Relaxed structures: PbTiO3/La0.5Bi0.5AlO3 on NaTaO3(001)

Each layer is strained to the substrate's lattice, and an alloy is one ordered cell. In a superlattice, the layers' middles were held while the interfaces relaxed.

Bulk PbTiO3, strained in its (001) plane, started from a⁻a⁻c⁺ tilts (PbTiO3), relaxed in r2SCAN:
{"group": "Pnma", "cell": {"a": 5.49, "b": 7.969, "c": 5.49}, "sites": [["O", "4c", 0.0002, 0.25, 0.0074], ["O", "8d", 0.2339, 0.0034, 0.7339], ["Pb", "4c", 0.0009, 0.75, 0.5005], ["Ti", "4a", 0, 0, 0]]}

Bulk PbTiO3, strained in its (001) plane, started from a⁻a⁻c⁻ tilts (PbTiO3), relaxed in r2SCAN:
{"group": "I4/mcm", "cell": {"a": 5.49, "c": 7.974}, "sites": [["O", "4a", 0, 0, 0.25], ["O", "8h", 0.2275, 0.2725, 0], ["Pb", "4b", 0, 0.5, 0.25], ["Ti", "4c", 0, 0, 0]]}

A superlattice of the two layers (11 Al, 6 Bi, 5 La, 72 O, 13 Pb and 13 Ti atoms), relaxed in r2SCAN:
120
Lattice="5.49 0 0 0 5.49 0 0 -0.0008 46.4252" pbc="T T T"
O 4.141 1.353 0.115
O 4.183 4.128 0.193
La 2.723 0.065 1.838
O 2.596 2.73 1.882
Bi 5.343 3.088 1.854
O 0.223 5.357 1.879
O 4.128 4.079 3.506
O 4.045 1.284 3.598
Al 2.796 2.714 3.733
Al 5.486 0.084 3.755
O 1.376 1.355 3.908
O 1.392 4.12 3.909
La 2.818 0.049 5.591
O 2.817 2.763 5.593
Bi 0.389 2.887 5.59
O 5.254 5.389 5.598
O 1.391 1.359 7.261
O 1.391 4.131 7.261
Al 0 0 7.458
Al 2.745 2.745 7.458
O 4.099 1.359 7.655
O 4.099 4.131 7.655
O 0.25 0 9.323
La 2.662 0 9.323
O 2.675 2.745 9.323
Bi 5.091 2.745 9.323
O 4.099 1.359 10.991
O 4.099 4.131 10.991
Al 0 0 11.188
Al 2.745 2.745 11.188
O 1.391 1.359 11.385
O 1.391 4.131 11.385
La 2.828 0 13.052
O 5.24 0 13.052
Bi 0.399 2.745 13.052
O 2.815 2.745 13.052
O 1.366 4.146 14.725
O 1.332 1.404 14.758
Al 2.846 2.76 14.929
Al 5.456 5.433 14.882
O 4.08 1.351 15.097
O 4.048 4.181 15.073
O 0.22 0.127 16.762
Bi 0.129 2.412 16.764
O 2.491 2.734 16.761
La 2.77 5.431 16.78
O 4.145 1.431 18.46
O 4.028 4.203 18.548
Al 2.812 2.76 18.601
Al 5.481 5.393 18.639
O 1.323 1.413 18.701
O 1.302 4.079 18.725
Bi 0.369 2.503 20.387
O 5.394 0.16 20.53
O 2.652 2.737 20.527
Pb 2.874 5.343 20.483
O 1.178 1.568 22.442
Ti 2.841 2.69 22.523
O 4.138 4.09 22.498
O 1.416 4.245 22.468
Ti 0.053 5.425 22.489
O 3.978 1.308 22.582
O 5.469 0.058 24.494
Pb 0.136 2.619 24.483
O 2.641 2.802 24.494
Pb 2.874 5.375 24.513
O 1.345 1.396 26.499
O 4.114 1.433 26.484
Ti 2.801 2.697 26.502
O 1.302 4.107 26.521
O 4.016 4.213 26.472
Ti 0.06 5.438 26.488
O 5.439 0.038 28.489
Pb 0.081 2.667 28.485
O 2.717 2.775 28.488
Pb 2.829 5.421 28.489
Ti 0 0 30.478
O 3.994 1.248 30.478
O 1.249 1.496 30.478
Ti 2.745 2.745 30.478
O 4.241 3.993 30.478
O 1.496 4.241 30.478
O 0 0 32.471
Pb 2.745 0 32.471
Pb 0 2.745 32.471
O 2.745 2.745 32.471
Ti 0 -0.001 34.465
O 1.496 1.248 34.465
O 4.241 1.496 34.464
Ti 2.745 2.744 34.465
O 1.249 3.993 34.465
O 3.994 4.241 34.464
O 0 -0.001 36.458
Pb 2.745 -0.001 36.458
Pb 0 2.744 36.458
O 2.745 2.744 36.458
O 1.302 1.495 38.431
Ti 2.681 2.718 38.434
O 1.53 4.261 38.442
O 4.062 1.312 38.472
O 4.253 4.026 38.457
Ti 5.432 5.456 38.476
O 0.095 0.043 40.439
Pb 5.339 2.653 40.443
Pb 2.585 5.408 40.444
O 2.768 2.777 40.453
O 4.237 1.478 42.413
Ti 2.664 2.713 42.41
O 4.104 4.177 42.405
O 1.472 1.324 42.497
O 1.381 4.111 42.481
Ti 5.393 5.46 42.507
O 5.449 0.02 44.449
Pb 5.331 2.684 44.431
O 2.885 2.782 44.428
Pb 2.586 5.423 44.405
O 1.392 1.318 46.342
O 1.395 4.149 46.335
Al 5.482 0.041 46.371
Ti 2.649 2.705 46.366
